Relaxed structures from a DFT study of C at the coincidence interface of Mo(001) with TiN(001)

They can include metastable forms and reference structures, such as a clean host or a free molecule. Learned potentials proposed many of the starting structures, and made any amorphous part.

A slab (CMo74N36Ti36), relaxed in r2SCAN with the first 26 atoms held:
147
Lattice="6.3013 6.3013 0 -6.3013 6.3013 0 0 0 35.49" pbc="T T F"
Ti 0.128 2.231 12.841
N -2.032 6.373 12.768
Ti 2.118 4.221 12.874
Ti 0.077 6.375 12.884
Ti -2.03 8.482 12.884
Ti 2.101 8.51 12.869
Ti 0.106 10.506 12.869
Ti -2.035 4.213 12.968
N -4.114 4.291 12.956
N 0.045 4.298 12.969
N 4.235 4.281 12.975
N 2.178 6.338 12.975
Ti -4.191 6.37 12.968
Ti 4.269 6.372 12.971
N 0.043 8.448 12.971
N -4.107 8.45 12.969
N 0.029 0.049 13.082
N -2.054 2.132 13.082
Mo -3.588 4.816 15.112
Mo -0.289 4.812 15.117
Mo 2.977 5.08 15.126
Mo -3.592 8.115 15.117
Mo -0.277 8.128 15.126
Mo -0.518 1.585 15.201
Mo 3.044 7.966 15.172
Mo -0.438 11.449 15.172
N 0.052 2.156 6.526
N -2.043 4.259 6.495
N 2.16 4.264 6.509
N -4.146 6.362 6.495
N 0.057 6.362 6.499
N 4.257 6.361 6.512
N -2.044 8.463 6.498
N 2.162 8.458 6.517
N 0.053 10.567 6.518
Ti 0.056 0.059 6.684
Ti -2.045 2.161 6.684
Ti 2.158 2.158 6.675
Ti -4.143 4.262 6.677
Ti 0.055 4.263 6.675
Ti 4.256 4.261 6.679
Ti -2.045 6.361 6.653
Ti 2.158 6.36 6.679
Ti 0.056 8.46 6.673
N -2.045 6.361 8.646
N 0.056 0.06 8.691
N -2.043 2.16 8.691
Ti 0.06 2.164 8.718
N 2.158 2.157 8.674
N -4.142 4.264 8.68
Ti -2.045 4.257 8.668
N 0.053 4.262 8.674
Ti 2.15 4.254 8.69
N 4.258 4.261 8.679
Ti -4.149 6.361 8.668
Ti 0.061 6.362 8.677
N 2.158 6.363 8.679
Ti 4.259 6.363 8.692
Ti -2.043 8.465 8.676
N 0.055 8.46 8.669
Ti 2.152 8.468 8.702
Ti 0.062 10.557 8.701
Ti 0.039 0.058 10.831
Ti -2.046 2.143 10.833
N 0.057 2.162 10.809
N -2.043 4.249 10.832
Ti -4.121 4.285 10.791
Ti 0.038 4.279 10.781
N 2.155 4.259 10.808
Ti 4.254 4.294 10.809
Ti -2.057 6.348 10.798
N -4.156 6.362 10.831
N 0.064 6.363 10.81
Ti 2.19 6.358 10.808
Ti -4.126 8.443 10.781
N -2.042 8.47 10.811
Ti 0.046 8.452 10.769
N 2.158 8.463 10.813
N 0.058 10.563 10.813
N 4.263 6.367 10.853
Mo 1.242 3.347 16.613
Mo -1.913 6.49 16.56
Mo 1.224 6.498 16.612
Mo -1.907 9.628 16.61
Mo 1.232 9.637 16.62
Mo -1.909 3.365 16.653
Mo -5.04 6.497 16.652
Mo 4.383 6.486 16.803
Mo -3.479 4.926 18.235
Mo -0.336 4.93 18.23
Mo 2.801 4.906 18.235
Mo -3.475 8.068 18.232
Mo -0.344 8.06 18.229
Mo 2.797 8.078 18.247
Mo -0.325 1.778 18.259
Mo -0.327 11.202 18.251
Mo 1.24 3.343 19.792
Mo -1.912 3.352 19.803
Mo -5.054 6.491 19.802
Mo -1.911 6.495 19.762
Mo 1.231 6.49 19.795
Mo 4.391 6.492 19.847
Mo -1.913 9.636 19.788
Mo 1.239 9.643 19.793
Mo -0.335 1.768 21.397
Mo -3.483 4.92 21.385
Mo -0.338 4.919 21.383
Mo 2.814 4.915 21.388
Mo -3.485 8.067 21.389
Mo -0.341 8.064 21.376
Mo 2.817 8.066 21.383
Mo -0.337 11.218 21.392
Mo -1.916 6.491 22.935
Mo 1.238 9.639 22.938
Mo -1.909 3.34 22.961
Mo 1.239 3.344 22.955
Mo -5.064 6.495 22.956
Mo 1.241 6.491 22.974
Mo 4.394 6.491 22.962
Mo -1.915 9.645 22.957
Mo -0.354 1.767 24.548
Mo -3.457 4.929 24.526
Mo -0.339 4.933 24.539
Mo 2.815 4.93 24.537
Mo -0.351 8.049 24.511
Mo 2.828 8.049 24.512
Mo -3.467 8.067 24.549
Mo -0.365 11.23 24.527
Mo 1.239 9.643 25.968
Mo 1.242 3.355 26.077
Mo -5.062 6.478 26.094
Mo -1.903 6.491 26.137
Mo 4.379 6.49 26.144
Mo -1.916 3.337 26.153
Mo 1.237 6.503 26.172
Mo -1.906 9.637 26.151
Mo -0.339 4.884 27.606
Mo 2.799 4.865 27.603
Mo -0.267 8.202 27.582
Mo 2.736 8.203 27.577
Mo -0.273 1.758 27.675
Mo -3.599 4.889 27.663
Mo -3.544 8.05 27.676
Mo -0.221 11.189 27.663
C 1.236 9.619 28.158
Mo 1.232 3.345 28.948
Mo -5.062 6.527 29.006

A slab (CMo74N36Ti36), relaxed in r2SCAN with the first 26 atoms held:
147
Lattice="6.3013 6.3013 0 -6.3013 6.3013 0 0 0 35.49" pbc="T T F"
Ti 0.128 2.231 12.841
N -2.032 6.373 12.768
Ti 2.118 4.221 12.874
Ti 0.077 6.375 12.884
Ti -2.03 8.482 12.884
Ti 2.101 8.51 12.869
Ti 0.106 10.506 12.869
Ti -2.035 4.213 12.968
N -4.114 4.291 12.956
N 0.045 4.298 12.969
N 4.235 4.281 12.975
N 2.178 6.338 12.975
Ti -4.191 6.37 12.968
Ti 4.269 6.372 12.971
N 0.043 8.448 12.971
N -4.107 8.45 12.969
N 0.029 0.049 13.082
N -2.054 2.132 13.082
Mo -3.588 4.816 15.112
Mo -0.289 4.812 15.117
Mo 2.977 5.08 15.126
Mo -3.592 8.115 15.117
Mo -0.277 8.128 15.126
Mo -0.518 1.585 15.201
Mo 3.044 7.966 15.172
Mo -0.438 11.449 15.172
N 0.052 2.156 6.526
N -2.043 4.259 6.495
N 2.161 4.264 6.509
N -4.146 6.362 6.495
N 0.057 6.362 6.499
N 4.258 6.362 6.512
N -2.044 8.463 6.498
N 2.162 8.458 6.517
N 0.053 10.567 6.517
Ti 0.056 0.06 6.684
Ti -2.044 2.161 6.684
Ti 2.157 2.158 6.675
Ti -4.143 4.262 6.677
Ti 0.054 4.263 6.675
Ti 4.256 4.261 6.678
Ti -2.045 6.361 6.652
Ti 2.158 6.36 6.679
Ti 0.056 8.46 6.673
N -2.045 6.361 8.646
N 0.056 0.06 8.691
N -2.043 2.16 8.691
Ti 0.06 2.164 8.718
N 2.158 2.157 8.674
N -4.142 4.264 8.68
Ti -2.045 4.257 8.668
N 0.053 4.263 8.674
Ti 2.15 4.254 8.69
N 4.259 4.261 8.679
Ti -4.149 6.361 8.668
Ti 0.061 6.362 8.676
N 2.158 6.363 8.679
Ti 4.259 6.363 8.691
Ti -2.043 8.465 8.676
N 0.055 8.46 8.669
Ti 2.152 8.468 8.702
Ti 0.063 10.557 8.701
Ti 0.039 0.058 10.832
Ti -2.046 2.144 10.833
N 0.057 2.162 10.809
N -2.043 4.249 10.832
Ti -4.121 4.285 10.79
Ti 0.038 4.279 10.781
N 2.156 4.259 10.807
Ti 4.254 4.294 10.808
Ti -2.057 6.348 10.798
N -4.156 6.362 10.831
N 0.064 6.363 10.81
Ti 2.19 6.358 10.807
Ti -4.126 8.443 10.781
N -2.042 8.47 10.811
Ti 0.047 8.452 10.769
N 2.159 8.463 10.813
N 0.058 10.563 10.813
N 4.263 6.367 10.853
Mo 1.244 3.346 16.613
Mo -1.912 6.491 16.559
Mo 1.226 6.499 16.609
Mo -1.905 9.629 16.608
Mo 1.233 9.638 16.621
Mo -1.907 3.365 16.65
Mo -5.039 6.497 16.652
Mo 4.386 6.487 16.808
Mo -3.479 4.925 18.233
Mo -0.335 4.929 18.23
Mo 2.804 4.906 18.231
Mo -3.475 8.068 18.23
Mo -0.342 8.061 18.228
Mo 2.8 8.078 18.245
Mo -0.324 1.778 18.26
Mo -0.325 11.203 18.253
Mo 1.243 3.343 19.792
Mo -1.908 3.353 19.798
Mo -5.05 6.493 19.805
Mo -1.907 6.496 19.759
Mo 1.236 6.492 19.786
Mo -1.909 9.635 19.782
Mo 1.242 9.645 19.797
Mo 4.397 6.493 19.864
Mo -0.333 1.769 21.405
Mo -3.487 4.92 21.378
Mo -0.334 4.922 21.381
Mo 2.816 4.916 21.378
Mo -3.487 8.068 21.382
Mo -0.337 8.064 21.372
Mo 2.819 8.069 21.372
Mo -0.334 11.216 21.402
Mo -1.915 6.493 22.922
Mo 1.254 6.496 22.947
Mo -1.91 9.648 22.94
Mo -1.907 3.338 22.951
Mo 1.245 3.345 22.95
Mo -5.067 6.493 22.978
Mo 4.396 6.49 23.012
Mo 1.244 9.646 22.956
Mo -3.482 4.916 24.51
Mo -0.337 4.94 24.533
Mo 2.836 4.936 24.503
Mo -3.489 8.065 24.521
Mo -0.328 8.053 24.511
Mo 2.832 8.056 24.474
Mo -0.361 1.775 24.567
Mo -0.347 11.195 24.556
Mo -1.954 3.364 26.107
Mo 1.272 3.369 26.078
Mo -5.083 6.48 26.125
Mo -1.938 6.489 26.07
Mo 1.287 6.523 26.106
Mo -1.908 9.627 26.087
Mo 1.28 9.63 26.098
Mo 4.436 6.504 26.259
Mo 2.747 8.159 27.499
Mo 2.758 4.851 27.579
Mo -3.412 4.982 27.639
Mo -0.277 5.081 27.637
Mo -0.491 7.813 27.626
Mo -0.292 2.151 27.688
Mo -3.46 8.111 27.681
Mo -0.267 10.684 27.748
C 5.912 6.397 27.782
Mo -4.971 6.514 28.875
Mo 1.331 3.477 29.02

A slab (CMo74N36Ti36), relaxed in r2SCAN with the first 26 atoms held:
147
Lattice="6.3013 6.3013 0 -6.3013 6.3013 0 0 0 35.49" pbc="T T F"
Ti 0.128 2.231 12.841
N -2.032 6.373 12.768
Ti 2.118 4.221 12.874
Ti 0.077 6.375 12.884
Ti -2.03 8.482 12.884
Ti 2.101 8.51 12.869
Ti 0.106 10.506 12.869
Ti -2.035 4.213 12.968
N -4.114 4.291 12.956
N 0.045 4.298 12.969
N 4.235 4.281 12.975
N 2.178 6.338 12.975
Ti -4.191 6.37 12.968
Ti 4.269 6.372 12.971
N 0.043 8.448 12.971
N -4.107 8.45 12.969
N 0.029 0.049 13.082
N -2.054 2.132 13.082
Mo -3.588 4.816 15.112
Mo -0.289 4.812 15.117
Mo 2.977 5.08 15.126
Mo -3.592 8.115 15.117
Mo -0.277 8.128 15.126
Mo -0.518 1.585 15.201
Mo 3.044 7.966 15.172
Mo -0.438 11.449 15.172
C 0.047 10.575 5.441
N 0.051 2.154 6.521
N -2.051 4.261 6.49
N 2.165 4.266 6.505
N -4.139 6.372 6.52
N 0.057 6.372 6.492
N 4.248 6.372 6.534
N -2.053 8.459 6.523
N 2.168 8.455 6.543
Ti 0.051 0.096 6.584
Ti -4.106 4.269 6.592
Ti 4.22 4.268 6.585
Ti 0.051 8.43 6.585
Ti -2.052 2.161 6.686
Ti 0.052 4.267 6.679
Ti -2.047 6.368 6.655
Ti 2.159 6.37 6.681
Ti -4.139 8.458 6.676
N 0.056 10.566 6.773
N -2.048 6.365 8.647
N 0.056 0.075 8.674
N -2.047 2.161 8.687
Ti 0.058 2.164 8.722
N -4.132 4.265 8.663
Ti -2.031 4.261 8.674
N 0.056 4.259 8.675
Ti 2.143 4.258 8.695
N 4.243 4.263 8.662
Ti -4.159 6.355 8.673
Ti 0.058 6.356 8.682
N 2.158 6.368 8.677
Ti 4.268 6.356 8.699
N -4.141 8.459 8.671
Ti -2.033 8.475 8.681
N 0.055 8.453 8.653
Ti 2.14 8.478 8.71
Ti 0.052 10.572 8.681
Ti -2.048 2.14 10.826
N 0.058 2.16 10.807
N -2.049 4.249 10.831
Ti -4.117 4.288 10.819
Ti 0.036 4.284 10.763
N 2.16 4.26 10.806
Ti 4.256 4.299 10.839
N -4.158 6.362 10.834
Ti -2.058 6.351 10.795
N 0.065 6.369 10.809
Ti 2.194 6.361 10.805
Ti -4.123 8.441 10.775
N -2.042 8.474 10.812
Ti 0.044 8.451 10.8
N 2.158 8.465 10.815
N 0.057 10.565 10.798
Ti 0.036 0.057 10.866
N 4.264 6.367 10.856
Mo 1.242 3.347 16.615
Mo -1.913 6.493 16.564
Mo 1.224 6.499 16.614
Mo -1.907 9.63 16.612
Mo 1.233 9.637 16.627
Mo -1.909 3.367 16.653
Mo -5.039 6.497 16.653
Mo 4.382 6.49 16.805
Mo -3.48 4.926 18.235
Mo -0.338 4.932 18.23
Mo 2.801 4.908 18.234
Mo -3.475 8.069 18.233
Mo -0.344 8.062 18.228
Mo 2.796 8.079 18.247
Mo -0.325 1.78 18.258
Mo -0.327 11.202 18.25
Mo 1.24 3.345 19.794
Mo -1.911 3.353 19.804
Mo -5.054 6.494 19.801
Mo -1.912 6.496 19.77
Mo 1.231 6.492 19.797
Mo -1.915 9.638 19.789
Mo 1.238 9.645 19.807
Mo 4.391 6.493 19.854
Mo -0.335 1.77 21.393
Mo -3.486 4.919 21.382
Mo -0.337 4.921 21.381
Mo 2.812 4.917 21.385
Mo -3.486 8.069 21.385
Mo -0.34 8.068 21.376
Mo 2.814 8.07 21.384
Mo -0.335 11.218 21.391
Mo 1.239 3.346 22.944
Mo -5.063 6.493 22.945
Mo -1.913 3.343 22.96
Mo -1.911 6.494 22.951
Mo 1.24 6.497 22.978
Mo 4.389 6.494 22.976
Mo -1.911 9.645 22.955
Mo 1.239 9.642 22.98
Mo -0.357 1.77 24.529
Mo -3.483 4.904 24.529
Mo -0.341 4.937 24.527
Mo 2.815 4.933 24.526
Mo -3.464 8.068 24.529
Mo -0.328 8.069 24.511
Mo 2.803 8.07 24.512
Mo -0.339 11.204 24.528
Mo -1.933 3.335 26.143
Mo 1.239 3.355 26.066
Mo -5.063 6.483 26.066
Mo -1.892 6.504 26.14
Mo 4.367 6.504 26.144
Mo -1.889 9.635 26.138
Mo 1.238 6.512 26.177
Mo 1.239 9.628 26.179
Mo -0.466 8.069 27.527
Mo 2.931 8.069 27.525
Mo -0.246 1.772 27.649
Mo -0.27 4.83 27.593
Mo 2.743 4.816 27.595
Mo -3.555 5.014 27.596
Mo -3.573 8.069 27.649
Mo -0.268 11.317 27.596
Mo 1.237 3.36 28.993
Mo -5.061 6.481 28.991

A slab (CMo74N36Ti36), relaxed in r2SCAN with the first 26 atoms held:
147
Lattice="6.3013 6.3013 0 -6.3013 6.3013 0 0 0 35.49" pbc="T T F"
Ti 0.128 2.231 12.841
N -2.032 6.373 12.768
Ti 2.118 4.221 12.874
Ti 0.077 6.375 12.884
Ti -2.03 8.482 12.884
Ti 2.101 8.51 12.869
Ti 0.106 10.506 12.869
Ti -2.035 4.213 12.968
N -4.114 4.291 12.956
N 0.045 4.298 12.969
N 4.235 4.281 12.975
N 2.178 6.338 12.975
Ti -4.191 6.37 12.968
Ti 4.269 6.372 12.971
N 0.043 8.448 12.971
N -4.107 8.45 12.969
N 0.029 0.049 13.082
N -2.054 2.132 13.082
Mo -3.588 4.816 15.112
Mo -0.289 4.812 15.117
Mo 2.977 5.08 15.126
Mo -3.592 8.115 15.117
Mo -0.277 8.128 15.126
Mo -0.518 1.585 15.201
Mo 3.044 7.966 15.172
Mo -0.438 11.449 15.172
N 0.052 2.156 6.526
N -2.043 4.259 6.495
N 2.161 4.264 6.509
N -4.146 6.362 6.495
N 0.057 6.361 6.499
N 4.257 6.362 6.512
N -2.044 8.463 6.498
N 2.162 8.458 6.517
N 0.053 10.567 6.517
Ti 0.056 0.06 6.684
Ti -2.044 2.161 6.684
Ti 2.158 2.158 6.675
Ti -4.143 4.262 6.677
Ti 0.054 4.263 6.675
Ti 4.256 4.261 6.678
Ti -2.044 6.361 6.652
Ti 2.158 6.36 6.679
Ti 0.056 8.46 6.673
N -2.045 6.361 8.646
N 0.056 0.06 8.691
N -2.043 2.16 8.691
Ti 0.06 2.164 8.718
N 2.158 2.157 8.674
N -4.142 4.264 8.68
Ti -2.045 4.257 8.668
N 0.053 4.262 8.674
Ti 2.15 4.254 8.69
N 4.259 4.261 8.678
Ti -4.149 6.361 8.668
Ti 0.061 6.362 8.677
N 2.158 6.363 8.679
Ti 4.259 6.363 8.692
Ti -2.043 8.465 8.676
N 0.055 8.46 8.669
Ti 2.152 8.468 8.702
Ti 0.063 10.557 8.701
Ti 0.039 0.058 10.831
Ti -2.046 2.143 10.833
N 0.057 2.162 10.809
N -2.043 4.249 10.832
Ti -4.121 4.285 10.791
Ti 0.038 4.279 10.782
N 2.156 4.259 10.807
Ti 4.254 4.294 10.809
Ti -2.057 6.348 10.799
N -4.156 6.362 10.831
N 0.064 6.363 10.81
Ti 2.19 6.358 10.807
Ti -4.126 8.443 10.782
N -2.042 8.47 10.81
Ti 0.047 8.452 10.769
N 2.158 8.463 10.813
N 0.058 10.563 10.813
N 4.263 6.367 10.853
Mo 1.242 3.347 16.614
Mo -1.912 6.491 16.561
Mo 1.226 6.497 16.612
Mo -1.906 9.628 16.607
Mo 1.234 9.636 16.622
Mo -1.908 3.364 16.654
Mo -5.04 6.495 16.651
Mo 4.384 6.488 16.808
Mo -3.482 4.923 18.232
Mo -0.338 4.927 18.228
Mo 2.8 4.907 18.23
Mo -3.477 8.067 18.23
Mo -0.344 8.06 18.228
Mo -0.328 11.203 18.248
Mo -0.328 1.778 18.261
Mo 2.796 8.077 18.252
Mo 1.238 3.343 19.792
Mo -1.914 3.35 19.811
Mo -5.056 6.491 19.798
Mo -1.912 6.493 19.76
Mo 1.23 6.49 19.791
Mo -1.915 9.636 19.779
Mo 1.237 9.643 19.8
Mo 4.387 6.494 19.862
Mo -0.342 1.769 21.406
Mo -3.489 4.915 21.376
Mo -0.342 4.915 21.377
Mo 2.809 4.917 21.378
Mo -3.489 8.067 21.381
Mo -0.347 8.066 21.375
Mo 2.807 8.069 21.398
Mo -0.341 11.22 21.386
Mo 1.233 3.346 22.948
Mo -5.07 6.49 22.948
Mo -1.914 6.485 22.927
Mo -1.914 9.652 22.933
Mo -1.918 3.337 22.988
Mo 1.24 6.491 22.961
Mo 4.384 6.496 23.005
Mo 1.239 9.645 22.963
Mo -3.484 4.91 24.5
Mo -0.35 4.909 24.502
Mo 2.816 4.924 24.499
Mo -3.475 8.066 24.53
Mo -0.348 8.066 24.513
Mo -0.349 11.227 24.502
Mo -0.362 1.767 24.567
Mo 2.788 8.069 24.55
Mo 1.255 3.364 26.074
Mo -5.047 6.469 26.073
Mo -1.893 6.467 26.077
Mo 1.222 6.461 26.107
Mo -1.89 9.666 26.079
Mo 1.222 9.674 26.108
Mo -1.916 3.328 26.198
Mo 4.383 6.508 26.206
Mo 2.79 4.807 27.599
Mo -0.205 4.928 27.597
Mo -3.508 5.017 27.602
Mo -0.667 8.058 27.633
Mo -0.206 11.219 27.598
Mo -0.083 1.771 27.729
Mo -3.404 8.066 27.659
Mo 2.314 8.069 27.715
C 4.241 8.073 27.762
Mo 1.404 3.427 29.012
Mo -4.89 6.403 29.008
